Computed properties of K2AgGaH6 (Fm-3m)

The formula and the starting structure were drawn at random, so another structure may well be more stable.

How was it computed?
PBEsol: plane-wave DFT (GPAW), gave the structure
MACE-MPA-0: machine-learned potential, relaxed for itself

Computing times, on virtual CPUs of a shared server
Method | k-points | One run
PBEsol (GPAW) | 8×8×8 | 74 s on 2 CPUs
MACE-MPA-0 | n/a | under 1 s on 1 CPU
One run is the wall time to compute the 10-atom cell from scratch, at fixed geometry with those k-points, plus any analysis of its bands, orbitals and charges, which differs between methods.

A machine-learned potential finds that this structure, once disturbed, distorts and gains at least 72 meV per atom. The density of states is a broadened average over interpolated bands, and can be 20% or more from the value at the Fermi level itself.

Where are the atoms?
The crystal is cubic (Fm-3m). Its primitive cell in POSCAR format:
K2AgGaH6
1.0
0 3.8751 3.8751
3.8751 0 3.8751
3.8751 3.8751 0
H K Ga Ag
6 2 1 1
Direct
0.2418 0.2418 0.7582
0.2418 0.7582 0.7582
0.7582 0.2418 0.7582
0.7582 0.2418 0.2418
0.2418 0.7582 0.2418
0.7582 0.7582 0.2418
0.25 0.25 0.25
0.75 0.75 0.75
0 0 0
0.5 0.5 0.5

What does the calculation predict?
Property | PBEsol | MACE-MPA-0
Formation energy (eV/atom) | −0.086 | −0.113
Volume per atom (Å³) | 11.64 | 12.44
Density of states at E_F (states/eV per atom) | 0.10 | n/a

It has no band gap in PBEsol, and the states at the Fermi level are mainly Ag d and H s.

What is known of its stability?
At 0 K, MACE-MPA-0 finds almost no stiffness against one strain.